Relaxed surfaces of Zr6C2N (P42/mnm)

Miller indices refer to the conventional cell with roughly a = 5.5 Å, c = 10.1 Å. A slab's termination, or an adsorbate's site, needn't be the most stable one. Unless it was free, the lattice is the bulk crystal's, which may come from another functional.

A (210) slab (24 C, 12 N and 72 Zr atoms), relaxed in RPBE with the first 42 atoms held:
108
Lattice="10.1546 0 0 0 24.622 0 0 0 22.3866" pbc="T T F"
C 1.699 6.155 9.962
N 5.077 6.155 9.962
C 8.455 6.155 9.962
C 1.699 18.466 9.962
N 5.077 18.466 9.962
C 8.455 18.466 9.962
Zr 5.077 8.349 10.694
Zr 1.671 8.355 10.695
Zr 8.484 8.355 10.695
Zr 1.671 20.666 10.695
Zr 5.077 20.66 10.694
Zr 8.484 20.666 10.695
Zr 0 1.731 10.925
Zr 3.406 1.729 10.931
Zr 6.748 1.729 10.931
Zr 0 14.042 10.925
Zr 3.406 14.04 10.931
Zr 6.748 14.04 10.931
N 0 9.849 11.193
C 3.378 9.849 11.193
C 6.777 9.849 11.193
N 0 22.16 11.193
C 3.378 22.16 11.193
C 6.777 22.16 11.193
Zr 0 5.656 11.461
Zr 3.406 5.658 11.456
Zr 6.748 5.658 11.456
Zr 0 17.967 11.461
Zr 3.406 17.969 11.456
Zr 6.748 17.969 11.456
Zr 1.671 11.342 11.691
Zr 5.077 11.348 11.693
Zr 8.484 11.342 11.691
Zr 1.671 23.653 11.691
Zr 5.077 23.659 11.693
Zr 8.484 23.653 11.691
C 1.699 1.231 12.424
N 5.077 1.231 12.424
C 8.455 1.231 12.424
C 1.699 13.542 12.424
N 5.077 13.542 12.424
C 8.455 13.542 12.424
Zr 1.686 1.232 8.007
Zr 5.077 1.176 8.044
Zr 8.469 1.232 8.007
Zr 1.672 13.225 8.418
Zr 5.077 13.221 8.369
Zr 8.482 13.225 8.418
N 0 2.571 8.616
C 3.387 2.559 8.613
C 6.768 2.559 8.613
Zr 3.392 6.741 8.625
Zr 6.762 6.741 8.625
Zr 0 6.774 8.611
C 3.367 14.644 8.642
C 6.788 14.644 8.642
Zr 0 18.982 8.598
Zr 3.395 18.967 8.62
Zr 6.76 18.967 8.62
N 0 14.638 8.663
Zr 3.376 10.334 9.055
Zr 6.779 10.334 9.055
Zr 0 10.367 9.072
Zr 5.077 4.013 9.227
Zr 1.676 16.217 9.197
Zr 5.077 16.22 9.196
Zr 8.479 16.217 9.197
Zr 0 23.211 9.17
Zr 3.379 23.17 9.169
Zr 6.775 23.17 9.169
Zr 1.666 3.995 9.252
Zr 8.488 3.995 9.252
C 1.696 0.027 9.739
C 8.458 0.027 9.739
N 5.077 24.59 9.73
C 1.696 19.67 12.648
C 8.458 19.67 12.648
N 5.077 19.729 12.657
Zr 1.666 15.703 13.135
Zr 8.488 15.703 13.135
Zr 1.676 3.48 13.189
Zr 5.077 3.477 13.19
Zr 8.479 3.48 13.189
Zr 5.077 15.685 13.159
Zr 0 21.109 13.217
Zr 3.379 21.15 13.218
Zr 6.775 21.15 13.218
Zr 0 9.33 13.314
Zr 3.376 9.364 13.331
Zr 6.779 9.364 13.331
N 0 5.059 13.724
C 3.367 5.054 13.744
C 6.788 5.054 13.744
Zr 0 0.716 13.788
Zr 3.395 0.73 13.767
Zr 6.76 0.73 13.767
Zr 0 12.923 13.775
Zr 3.392 12.957 13.762
Zr 6.762 12.957 13.762
N 0 17.127 13.771
C 3.387 17.139 13.774
C 6.768 17.139 13.774
Zr 1.672 6.472 13.968
Zr 5.077 6.477 14.017
Zr 8.482 6.472 13.968
Zr 5.077 18.522 14.342
Zr 1.686 18.465 14.379
Zr 8.469 18.465 14.379

A (210) slab (24 C, 12 N and 72 Zr atoms), relaxed in RPBE with the first 63 atoms held:
108
Lattice="10.1546 0 0 0 24.622 0 0 0 22.3866" pbc="T T F"
Zr 1.686 1.232 6.757
Zr 5.077 1.176 6.794
Zr 8.469 1.232 6.757
Zr 5.077 13.221 7.119
Zr 1.672 13.225 7.168
Zr 8.482 13.225 7.168
Zr 0 18.982 7.348
N 0 2.571 7.366
C 3.387 2.559 7.363
C 6.768 2.559 7.363
Zr 3.392 6.741 7.375
Zr 6.762 6.741 7.375
Zr 0 6.774 7.361
N 0 14.638 7.413
C 3.367 14.644 7.392
C 6.788 14.644 7.392
Zr 3.395 18.967 7.37
Zr 6.76 18.967 7.37
Zr 3.376 10.334 7.805
Zr 6.779 10.334 7.805
Zr 0 10.367 7.822
Zr 1.676 16.217 7.947
Zr 5.077 16.22 7.946
Zr 8.479 16.217 7.947
Zr 0 23.211 7.92
Zr 3.379 23.17 7.919
Zr 6.775 23.17 7.919
Zr 1.666 3.995 8.002
Zr 5.077 4.013 7.977
Zr 8.488 3.995 8.002
C 1.696 0.027 8.489
C 8.458 0.027 8.489
N 5.077 24.59 8.48
C 1.699 6.155 8.712
N 5.077 6.155 8.712
C 8.455 6.155 8.712
C 1.699 18.466 8.712
N 5.077 18.466 8.712
C 8.455 18.466 8.712
Zr 5.077 8.349 9.444
Zr 1.671 8.355 9.445
Zr 8.484 8.355 9.445
Zr 1.671 20.666 9.445
Zr 5.077 20.66 9.444
Zr 8.484 20.666 9.445
Zr 0 1.731 9.675
Zr 3.406 1.729 9.681
Zr 6.748 1.729 9.681
Zr 0 14.042 9.675
Zr 3.406 14.04 9.681
Zr 6.748 14.04 9.681
N 0 9.849 9.943
C 3.378 9.849 9.943
C 6.777 9.849 9.943
N 0 22.16 9.943
C 3.378 22.16 9.943
C 6.777 22.16 9.943
Zr 0 5.656 10.211
Zr 3.406 5.658 10.206
Zr 6.748 5.658 10.206
Zr 0 17.967 10.211
Zr 3.406 17.969 10.206
Zr 6.748 17.969 10.206
Zr 5.077 11.384 10.246
Zr 1.677 11.381 10.256
Zr 8.478 11.381 10.256
Zr 5.077 23.633 10.531
Zr 1.674 23.626 10.556
Zr 8.48 23.626 10.556
C 1.706 13.473 11.219
N 5.077 13.461 11.191
C 8.449 13.473 11.219
C 1.704 1.292 11.295
N 5.077 1.295 11.256
C 8.45 1.292 11.295
C 1.698 19.633 11.386
C 8.456 19.633 11.386
N 5.077 19.686 11.394
Zr 5.077 15.641 11.9
Zr 1.666 15.666 11.873
Zr 8.489 15.666 11.873
Zr 1.674 3.542 11.97
Zr 5.077 3.534 11.972
Zr 8.481 3.542 11.97
Zr 0 9.409 12.044
Zr 0 21.062 11.978
Zr 3.381 21.108 11.973
Zr 6.774 21.108 11.973
Zr 3.376 9.431 12.068
Zr 6.778 9.431 12.068
N 0 5.11 12.485
C 3.367 5.104 12.504
C 6.787 5.104 12.504
Zr 0 12.83 12.503
Zr 3.402 12.859 12.486
Zr 6.752 12.859 12.486
N 0 17.084 12.512
C 3.387 17.092 12.514
C 6.768 17.092 12.514
Zr 0 0.751 12.596
Zr 3.411 0.77 12.567
Zr 6.743 0.77 12.567
Zr 1.673 6.535 12.7
Zr 5.077 6.539 12.748
Zr 8.481 6.535 12.7
Zr 1.686 18.424 13.12
Zr 8.469 18.424 13.12
Zr 5.077 18.477 13.083

A (210) slab with N added as an adsorbate (24 C, 13 N and 72 Zr atoms), relaxed in RPBE with the first 63 atoms held:
109
Lattice="10.1546 0 0 0 24.622 0 0 0 22.3866" pbc="T T F"
Zr 1.686 1.232 6.757
Zr 5.077 1.176 6.794
Zr 8.469 1.232 6.757
Zr 5.077 13.221 7.119
Zr 1.672 13.225 7.168
Zr 8.482 13.225 7.168
Zr 0 18.982 7.348
N 0 2.571 7.366
C 3.387 2.559 7.363
C 6.768 2.559 7.363
Zr 3.392 6.741 7.375
Zr 6.762 6.741 7.375
Zr 0 6.774 7.361
N 0 14.638 7.413
C 3.367 14.644 7.392
C 6.788 14.644 7.392
Zr 3.395 18.967 7.37
Zr 6.76 18.967 7.37
Zr 3.376 10.334 7.805
Zr 6.779 10.334 7.805
Zr 0 10.367 7.822
Zr 1.676 16.217 7.947
Zr 5.077 16.22 7.946
Zr 8.479 16.217 7.947
Zr 0 23.211 7.92
Zr 3.379 23.17 7.919
Zr 6.775 23.17 7.919
Zr 1.666 3.995 8.002
Zr 5.077 4.013 7.977
Zr 8.488 3.995 8.002
C 1.696 0.027 8.489
C 8.458 0.027 8.489
N 5.077 24.59 8.48
C 1.699 6.155 8.712
N 5.077 6.155 8.712
C 8.455 6.155 8.712
C 1.699 18.466 8.712
N 5.077 18.466 8.712
C 8.455 18.466 8.712
Zr 5.077 8.349 9.444
Zr 1.671 8.355 9.445
Zr 8.484 8.355 9.445
Zr 1.671 20.666 9.445
Zr 5.077 20.66 9.444
Zr 8.484 20.666 9.445
Zr 0 1.731 9.675
Zr 3.406 1.729 9.681
Zr 6.748 1.729 9.681
Zr 0 14.042 9.675
Zr 3.406 14.04 9.681
Zr 6.748 14.04 9.681
N 0 9.849 9.943
C 3.378 9.849 9.943
C 6.777 9.849 9.943
N 0 22.16 9.943
C 3.378 22.16 9.943
C 6.777 22.16 9.943
Zr 0 5.656 10.211
Zr 3.406 5.658 10.206
Zr 6.748 5.658 10.206
Zr 0 17.967 10.211
Zr 3.406 17.969 10.206
Zr 6.748 17.969 10.206
Zr 5.077 11.398 10.167
Zr 1.674 11.385 10.261
Zr 8.481 11.385 10.261
Zr 5.077 23.63 10.533
Zr 1.674 23.624 10.557
Zr 8.48 23.624 10.557
N 5.077 13.493 11.136
C 1.706 1.292 11.294
N 5.077 1.299 11.258
C 8.449 1.292 11.294
C 1.727 13.462 11.26
C 8.428 13.462 11.26
C 1.699 19.626 11.385
C 8.456 19.626 11.385
N 5.077 19.677 11.392
Zr 5.077 15.619 11.927
Zr 1.661 15.661 11.861
Zr 8.493 15.661 11.861
Zr 1.672 3.541 11.966
Zr 5.077 3.548 11.98
Zr 8.482 3.541 11.966
Zr 0 21.053 11.979
Zr 3.381 21.1 11.973
Zr 6.774 21.1 11.973
Zr 0 9.416 12.054
Zr 3.481 9.521 12.102
Zr 6.674 9.521 12.102
N 0 5.11 12.485
C 3.365 5.116 12.506
C 6.79 5.116 12.506
Zr 3.501 12.727 12.482
Zr 6.653 12.727 12.482
Zr 0 12.822 12.508
N 0 17.074 12.505
C 3.387 17.071 12.519
C 6.768 17.071 12.519
Zr 0 0.757 12.597
Zr 3.413 0.773 12.566
Zr 6.741 0.773 12.566
N 5.077 11.023 12.587
Zr 1.674 6.526 12.717
Zr 8.481 6.526 12.717
Zr 5.077 6.571 12.723
Zr 1.687 18.413 13.118
Zr 8.468 18.413 13.118
Zr 5.077 18.469 13.081

A (210) slab with N added as an adsorbate (24 C, 13 N and 72 Zr atoms), relaxed in RPBE with the first 63 atoms held:
109
Lattice="10.1546 0 0 0 24.622 0 0 0 22.3866" pbc="T T F"
Zr 1.686 1.232 6.757
Zr 5.077 1.176 6.794
Zr 8.469 1.232 6.757
Zr 5.077 13.221 7.119
Zr 1.672 13.225 7.168
Zr 8.482 13.225 7.168
Zr 0 18.982 7.348
N 0 2.571 7.366
C 3.387 2.559 7.363
C 6.768 2.559 7.363
Zr 3.392 6.741 7.375
Zr 6.762 6.741 7.375
Zr 0 6.774 7.361
N 0 14.638 7.413
C 3.367 14.644 7.392
C 6.788 14.644 7.392
Zr 3.395 18.967 7.37
Zr 6.76 18.967 7.37
Zr 3.376 10.334 7.805
Zr 6.779 10.334 7.805
Zr 0 10.367 7.822
Zr 1.676 16.217 7.947
Zr 5.077 16.22 7.946
Zr 8.479 16.217 7.947
Zr 0 23.211 7.92
Zr 3.379 23.17 7.919
Zr 6.775 23.17 7.919
Zr 1.666 3.995 8.002
Zr 5.077 4.013 7.977
Zr 8.488 3.995 8.002
C 1.696 0.027 8.489
C 8.458 0.027 8.489
N 5.077 24.59 8.48
C 1.699 6.155 8.712
N 5.077 6.155 8.712
C 8.455 6.155 8.712
C 1.699 18.466 8.712
N 5.077 18.466 8.712
C 8.455 18.466 8.712
Zr 5.077 8.349 9.444
Zr 1.671 8.355 9.445
Zr 8.484 8.355 9.445
Zr 1.671 20.666 9.445
Zr 5.077 20.66 9.444
Zr 8.484 20.666 9.445
Zr 0 1.731 9.675
Zr 3.406 1.729 9.681
Zr 6.748 1.729 9.681
Zr 0 14.042 9.675
Zr 3.406 14.04 9.681
Zr 6.748 14.04 9.681
N 0 9.849 9.943
C 3.378 9.849 9.943
C 6.777 9.849 9.943
N 0 22.16 9.943
C 3.378 22.16 9.943
C 6.777 22.16 9.943
Zr 0 5.656 10.211
Zr 3.406 5.658 10.206
Zr 6.748 5.658 10.206
Zr 0 17.967 10.211
Zr 3.406 17.969 10.206
Zr 6.748 17.969 10.206
Zr 1.685 11.381 10.236
Zr 5.077 11.392 10.22
Zr 8.469 11.381 10.236
Zr 5.077 23.631 10.53
Zr 1.675 23.622 10.555
Zr 8.48 23.622 10.555
N 5.077 1.297 11.249
C 1.7 13.47 11.214
N 5.077 13.466 11.187
C 8.454 13.47 11.214
C 1.71 1.284 11.296
C 8.444 1.284 11.296
C 1.698 19.633 11.387
C 8.456 19.633 11.387
N 5.077 19.688 11.396
Zr 5.077 15.644 11.896
Zr 1.666 15.665 11.87
Zr 8.488 15.665 11.87
Zr 1.661 3.533 11.964
Zr 5.077 3.536 11.983
Zr 8.494 3.533 11.964
Zr 0 9.407 12.05
Zr 0 21.06 11.979
Zr 3.38 21.109 11.974
Zr 6.774 21.109 11.974
Zr 3.403 9.473 12.154
Zr 6.751 9.473 12.154
N 0 5.106 12.472
C 3.327 5.083 12.509
C 6.827 5.083 12.509
Zr 0 12.803 12.498
Zr 3.396 12.863 12.48
Zr 6.759 12.863 12.48
N 0 17.079 12.51
C 3.387 17.091 12.513
C 6.768 17.091 12.513
Zr 0 0.748 12.595
Zr 3.417 0.759 12.564
Zr 6.738 0.759 12.564
Zr 1.654 6.528 12.695
Zr 8.501 6.528 12.695
Zr 5.077 6.565 12.748
N 5.077 8.616 13.027
Zr 1.685 18.422 13.119
Zr 8.47 18.422 13.119
Zr 5.077 18.477 13.083

A (210) slab (20 C, 10 N and 60 Zr atoms), relaxed in r2SCAN with the first 30 atoms held:
90
Lattice="10.1105 0 0 0 12.239 0 0 0 26.5118" pbc="T T F"
C 1.694 1.224 11.668
N 5.055 1.224 11.668
C 8.417 1.224 11.668
Zr 1.661 3.413 12.398
Zr 5.055 3.405 12.396
Zr 8.449 3.413 12.398
Zr 0 9.064 12.626
Zr 3.394 9.061 12.634
Zr 6.717 9.061 12.634
N 0 4.896 12.892
C 3.362 4.896 12.892
C 6.749 4.896 12.892
Zr 0 0.727 13.159
Zr 3.394 0.73 13.151
Zr 6.717 0.73 13.151
Zr 1.661 6.378 13.386
Zr 5.055 6.386 13.389
Zr 8.449 6.378 13.386
C 1.694 8.567 14.116
N 5.055 8.567 14.116
C 8.417 8.567 14.116
Zr 5.055 10.749 14.843
Zr 1.661 10.757 14.846
Zr 8.449 10.757 14.846
Zr 0 4.168 15.074
Zr 3.394 4.166 15.082
Zr 6.717 4.166 15.082
N 0 0 15.34
C 3.362 0 15.34
C 6.749 0 15.34
Zr 1.659 0.843 7.728
Zr 5.055 0.832 7.693
Zr 8.451 0.843 7.728
Zr 0 6.672 7.844
N 0 2.251 7.926
C 3.347 2.252 7.9
C 6.764 2.252 7.9
Zr 3.389 6.63 7.865
Zr 6.722 6.63 7.865
Zr 3.352 10.15 8.288
Zr 6.758 10.15 8.288
Zr 0 10.19 8.285
Zr 1.663 3.837 8.378
Zr 5.055 3.847 8.374
Zr 8.447 3.837 8.378
C 1.698 6.06 9.136
C 8.413 6.06 9.136
N 5.055 6.071 9.161
Zr 1.659 8.249 9.994
Zr 5.055 8.242 10.001
Zr 8.451 8.249 9.994
Zr 0 1.794 10.215
Zr 3.395 1.795 10.208
Zr 6.716 1.795 10.208
N 0 9.789 10.46
C 3.366 9.79 10.465
C 6.745 9.79 10.465
Zr 0 5.52 10.667
Zr 3.396 5.517 10.669
Zr 6.715 5.517 10.669
Zr 1.665 11.295 10.805
Zr 5.055 11.309 10.805
Zr 8.445 11.295 10.805
Zr 1.658 1.448 15.831
Zr 8.452 1.448 15.831
Zr 5.055 1.466 15.813
Zr 0 8.279 15.806
Zr 3.362 8.267 15.785
Zr 6.749 8.267 15.785
C 1.7 3.622 16.636
N 5.055 3.612 16.601
C 8.411 3.622 16.636
N 5.055 9.827 16.829
C 1.694 9.81 16.851
C 8.416 9.81 16.851
Zr 1.655 5.841 17.285
Zr 5.055 5.809 17.321
Zr 8.456 5.841 17.285
Zr 0 11.267 17.374
Zr 3.371 11.299 17.37
Zr 6.74 11.299 17.37
Zr 0 2.985 17.905
Zr 3.392 3.019 17.884
Zr 6.718 3.019 17.884
N 0 7.258 17.965
C 3.366 7.256 17.978
C 6.744 7.256 17.978
Zr 5.055 8.63 18.535
Zr 1.676 8.581 18.581
Zr 8.435 8.581 18.581

A (103) slab (16 C, 8 N and 48 Zr atoms), relaxed in r2SCAN:
72
Lattice="5.4734 0 0 0 19.2834 0 0 0 25.361" pbc="T T F"
Zr 3.733 0.113 7.779
Zr 4.441 3.342 7.828
Zr 3.787 6.556 7.808
Zr 4.477 9.754 7.779
Zr 3.769 12.984 7.828
Zr 4.423 16.198 7.808
C 2.708 2.067 8.341
C 0.029 11.709 8.341
N 5.463 5.256 8.406
C 2.731 8.476 8.355
N 2.747 14.897 8.406
C 0.006 18.118 8.355
Zr 0.969 0.773 9.192
Zr 1.737 3.998 9.163
Zr 0.998 7.154 9.166
Zr 1.768 10.415 9.192
Zr 1 13.64 9.163
Zr 1.739 16.796 9.166
Zr 3.786 1.93 10.445
Zr 4.424 11.572 10.445
Zr 4.392 5.146 10.453
Zr 3.813 8.376 10.453
Zr 3.818 14.788 10.453
Zr 4.397 18.018 10.453
N 0.01 0.629 11.24
N 2.727 10.271 11.24
C 2.686 3.844 11.261
C 0.036 7.057 11.25
C 0.05 13.486 11.261
C 2.701 16.699 11.25
Zr 1.032 2.5 12.055
Zr 1.677 5.741 12.109
Zr 1.067 8.947 12.07
Zr 1.705 12.142 12.055
Zr 1.06 15.383 12.109
Zr 1.67 18.589 12.07
Zr 4.414 0.52 13.252
Zr 3.768 3.761 13.306
Zr 4.407 6.956 13.291
Zr 3.796 10.162 13.252
Zr 4.442 13.403 13.306
Zr 3.803 16.598 13.291
C 5.423 2.418 14.1
N 2.746 5.632 14.121
C 5.438 8.846 14.111
C 2.787 12.059 14.1
N 5.464 15.274 14.121
C 2.772 18.488 14.111
Zr 1.656 1.115 14.908
Zr 1.049 4.331 14.916
Zr 1.66 7.527 14.908
Zr 1.081 10.757 14.908
Zr 1.688 13.973 14.916
Zr 1.076 17.169 14.908
Zr 4.473 2.263 16.198
Zr 3.705 5.489 16.169
Zr 4.476 8.749 16.196
Zr 3.737 11.905 16.198
Zr 4.505 15.13 16.169
Zr 3.735 18.391 16.196
N 2.727 1.006 16.955
C 5.445 4.195 17.02
C 2.743 7.427 17.006
N 0.01 10.648 16.955
C 2.766 13.836 17.02
C 5.467 17.069 17.006
Zr 1.704 2.919 17.533
Zr 1.032 12.561 17.533
Zr 0.996 6.149 17.582
Zr 1.686 9.347 17.553
Zr 1.74 15.791 17.582
Zr 1.051 18.989 17.553

A (113) slab (20 C, 10 N and 60 Zr atoms), relaxed in r2SCAN with the first 27 atoms held:
90
Lattice="7.7406 0 0 3.8703 15.396 0 0 0 27.7209" pbc="T T F"
Zr 7.741 2.67 11.546
Zr 3.87 7.824 11.558
Zr 7.741 12.966 11.581
C 3.87 1.513 12.596
N 7.741 6.64 12.59
C 3.87 11.766 12.583
Zr 7.741 0.314 13.598
Zr 3.87 5.455 13.621
Zr 7.741 10.609 13.634
Zr 6.178 7.731 13.843
Zr 9.303 7.731 13.843
Zr 2.308 2.63 13.878
Zr 5.433 2.63 13.878
C 7.741 2.609 13.854
C 3.87 7.752 13.867
Zr 5.441 12.878 13.86
N 7.741 12.878 13.86
Zr 10.04 12.878 13.86
Zr 7.741 4.905 14.1
Zr 3.87 10.047 14.123
Zr 7.741 15.148 14.087
N 3.87 3.721 15.131
C 7.741 8.847 15.125
C 3.87 13.99 15.138
Zr 7.741 12.791 16.139
Zr 7.741 2.536 16.163
Zr 3.87 7.69 16.175
C 7.741 2.333 7.978
N 7.741 12.497 7.999
Zr 7.741 6.167 8.576
Zr 3.87 1.129 8.682
N 3.87 3.318 8.743
C 7.741 8.326 8.716
Zr 3.87 11.271 8.655
C 3.87 13.482 8.692
Zr 6.165 13.545 8.82
Zr 9.316 13.545 8.82
Zr 1.608 3.372 8.88
Zr 6.132 3.372 8.88
Zr 2.254 8.419 8.941
Zr 5.487 8.419 8.941
Zr 7.741 0.441 8.98
Zr 7.741 10.656 8.984
Zr 3.87 5.58 9.061
C 7.741 14.687 10.007
C 7.741 4.462 10.077
N 3.87 9.529 10.056
Zr 3.87 3.228 11.106
Zr 7.741 8.376 11.113
Zr 3.87 13.499 11.09
Zr 2.292 0.414 11.271
Zr 5.449 0.414 11.271
N 7.741 0.417 11.255
C 3.87 5.534 11.319
Zr 1.571 5.57 11.325
Zr 6.17 5.57 11.325
Zr 5.437 10.654 11.259
C 7.741 10.713 11.29
Zr 10.044 10.654 11.259
Zr 2.301 4.793 16.399
Zr 5.439 4.793 16.399
C 7.741 4.828 16.405
N 3.87 9.926 16.446
Zr 6.167 9.961 16.446
Zr 9.314 9.961 16.446
Zr 5.436 15.106 16.442
C 7.741 15.066 16.383
Zr 10.045 15.106 16.442
Zr 3.87 1.987 16.593
Zr 7.741 7.137 16.625
Zr 3.87 12.252 16.608
N 7.741 0.813 17.66
C 3.87 5.888 17.664
C 7.741 11.084 17.706
Zr 7.741 4.783 18.664
Zr 3.87 9.95 18.712
Zr 7.741 15.073 18.67
Zr 1.616 1.905 18.785
Zr 6.125 1.905 18.785
Zr 6.127 12.202 18.834
Zr 9.355 12.202 18.834
Zr 2.263 6.987 18.86
Zr 5.477 6.987 18.86
C 3.87 1.95 18.967
N 7.741 7.032 18.994
Zr 7.741 9.265 19.016
C 3.87 12.294 18.986
Zr 3.87 4.151 19.117
Zr 3.87 14.49 19.1
C 3.87 8.062 19.728

A (113) slab (20 C, 10 N and 60 Zr atoms), relaxed in r2SCAN with the first 36 atoms held:
90
Lattice="7.7406 0 0 3.8703 15.396 0 0 0 26.7063" pbc="T T F"
Zr 3.87 3.232 11.056
Zr 7.741 8.374 11.08
Zr 3.87 13.528 11.092
Zr 2.299 0.401 11.319
Zr 5.441 0.401 11.319
N 7.741 0.401 11.319
Zr 1.563 5.549 11.337
C 3.87 5.527 11.312
Zr 6.178 5.549 11.337
Zr 5.433 10.649 11.301
Zr 10.048 10.649 11.301
C 7.741 10.671 11.325
Zr 7.741 2.67 11.546
Zr 3.87 7.824 11.558
Zr 7.741 12.966 11.581
C 3.87 1.513 12.596
N 7.741 6.64 12.59
C 3.87 11.766 12.583
Zr 7.741 0.314 13.598
Zr 3.87 5.455 13.621
Zr 7.741 10.609 13.634
Zr 6.178 7.731 13.843
Zr 9.303 7.731 13.843
Zr 2.308 2.63 13.878
Zr 5.433 2.63 13.878
C 7.741 2.609 13.854
C 3.87 7.752 13.867
Zr 5.441 12.878 13.86
N 7.741 12.878 13.86
Zr 10.04 12.878 13.86
Zr 7.741 4.905 14.1
Zr 3.87 10.047 14.123
Zr 7.741 15.148 14.087
N 3.87 3.721 15.131
C 7.741 8.847 15.125
C 3.87 13.99 15.138
C 7.741 2.299 7.978
C 3.87 7.429 7.952
N 7.741 12.522 8.006
Zr 7.741 6.17 8.611
Zr 3.87 11.304 8.643
Zr 3.87 1.085 8.686
N 3.87 3.25 8.714
C 7.741 8.342 8.713
C 3.87 13.474 8.727
Zr 6.166 13.552 8.838
Zr 9.315 13.552 8.838
Zr 1.608 3.326 8.882
Zr 6.132 3.326 8.882
Zr 2.278 8.46 8.895
Zr 5.463 8.46 8.895
Zr 7.741 0.433 9.017
Zr 3.87 5.563 8.993
Zr 7.741 10.694 8.994
C 7.741 14.681 10.034
C 7.741 4.432 10.071
N 3.87 9.551 10.072
Zr 7.741 2.524 16.175
Zr 3.87 7.68 16.183
Zr 7.741 12.777 16.152
Zr 2.305 4.811 16.415
Zr 5.436 4.811 16.415
C 7.741 4.801 16.395
N 3.87 9.933 16.411
Zr 6.163 9.95 16.439
Zr 9.318 9.95 16.439
C 7.741 15.059 16.394
Zr 5.437 15.097 16.451
Zr 10.044 15.097 16.451
Zr 3.87 1.994 16.61
Zr 7.741 7.133 16.62
Zr 3.87 12.247 16.605
N 7.741 0.791 17.675
C 3.87 5.927 17.678
C 7.741 11.056 17.695
Zr 7.741 4.801 18.654
Zr 3.87 9.91 18.653
Zr 7.741 15.056 18.675
Zr 1.615 1.87 18.812
Zr 6.125 1.87 18.812
Zr 2.233 7.007 18.817
Zr 5.507 7.007 18.817
Zr 6.122 12.142 18.859
Zr 9.359 12.142 18.859
C 3.87 1.933 18.973
N 7.741 7.033 18.989
Zr 7.741 9.266 19.04
C 3.87 12.184 18.978
Zr 3.87 4.183 19.1
Zr 3.87 14.43 19.08

A (213) slab (24 C, 12 N and 72 Zr atoms), relaxed in r2SCAN:
108
Lattice="12.239 0 0 -2.4478 12.4959 0 0 0 26.1115" pbc="T T F"
Zr 8.838 0.157 7.601
Zr 3.883 4.274 7.639
Zr -0.977 8.467 7.633
Zr 6.638 2.821 7.98
Zr 1.755 7.024 8.009
Zr 9.119 11.159 8.018
C 11.022 0.794 8.079
C 6.083 4.951 8.071
N 1.218 9.102 8.111
N 2.524 2.843 8.317
C 9.867 6.971 8.28
C 4.983 11.158 8.265
Zr 10.388 2.897 8.382
Zr 5.484 7.077 8.354
Zr 0.578 11.181 8.413
Zr 0.954 1.319 8.731
Zr 8.26 5.415 8.784
Zr 3.377 9.608 8.756
Zr 3.947 1.811 9.569
Zr -0.953 5.929 9.586
Zr 6.404 10.134 9.575
Zr 1.715 4.169 9.891
Zr 9.064 8.344 9.864
Zr 4.173 12.473 9.899
C 2.415 0.166 10.019
C 4.87 8.49 10.038
C 6.142 2.209 10.065
N 9.757 4.325 10.052
C 1.245 6.398 10.067
N 8.601 10.562 10.057
Zr 10.498 0.322 10.347
Zr 5.588 4.488 10.338
Zr 0.697 8.661 10.348
Zr 8.306 2.686 10.651
Zr 3.414 6.826 10.679
Zr -1.497 11.005 10.672
Zr 11.277 3.228 11.392
Zr 6.387 7.364 11.402
Zr 1.497 11.546 11.397
Zr 1.742 1.403 11.89
Zr 9.083 5.584 11.871
Zr 4.186 9.777 11.856
C 8.563 7.833 12.048
C 9.785 1.601 12.092
C 1.215 3.652 12.073
N 4.893 5.763 12.077
C -0.008 9.924 12.104
N 3.663 11.987 12.062
Zr 5.609 1.715 12.288
Zr 0.703 5.909 12.291
Zr 8.061 10.09 12.255
Zr 3.407 4.116 12.633
Zr 5.847 12.425 12.646
Zr -1.493 8.244 12.672
Zr 6.388 4.702 13.439
Zr 11.287 0.521 13.466
Zr 1.489 8.83 13.478
Zr 4.192 7.038 13.821
Zr -0.713 11.231 13.824
Zr 9.074 2.857 13.856
N 1.233 0.959 14.05
C 4.903 3.022 14.007
N 0.003 7.183 14.034
C 3.68 9.294 14.039
C 7.349 11.345 14.02
C 8.572 5.113 14.063
Zr 8.052 7.362 14.24
Zr 3.153 11.543 14.221
Zr 0.709 3.169 14.256
Zr 3.399 1.401 14.714
Zr 10.748 5.582 14.709
Zr 5.857 9.719 14.719
Zr 6.393 1.941 15.44
Zr 1.482 6.121 15.432
Zr 8.829 10.26 15.46
Zr 9.085 0.129 15.765
Zr 4.199 4.286 15.763
Zr -0.692 8.459 15.774
C 3.651 6.548 16.045
C -1.246 10.737 16.046
C 4.928 0.285 16.092
N 8.534 2.384 16.055
C 0.026 4.456 16.073
N 7.378 8.621 16.059
Zr 0.723 0.473 16.213
Zr 8.07 4.602 16.248
Zr 3.18 8.777 16.221
Zr 10.731 2.813 16.537
Zr 5.848 7.018 16.525
Zr 0.948 11.136 16.542
Zr 8.875 7.531 17.327
Zr 1.519 3.338 17.355
Zr 3.941 11.627 17.381
Zr 4.317 1.766 17.698
Zr 6.747 10.05 17.73
C -0.087 1.788 17.846
Zr -0.588 5.869 17.757
C 7.267 5.975 17.831
N 2.372 10.103 17.794
N 3.677 3.844 18.001
C -1.187 7.995 18.04
C 6.112 12.152 18.032
Zr 8.015 1.787 18.094
Zr 3.14 5.922 18.103
Zr -1.742 10.125 18.131
Zr 10.745 0.293 18.511
Zr 5.873 4.48 18.478
Zr 1.012 8.672 18.472
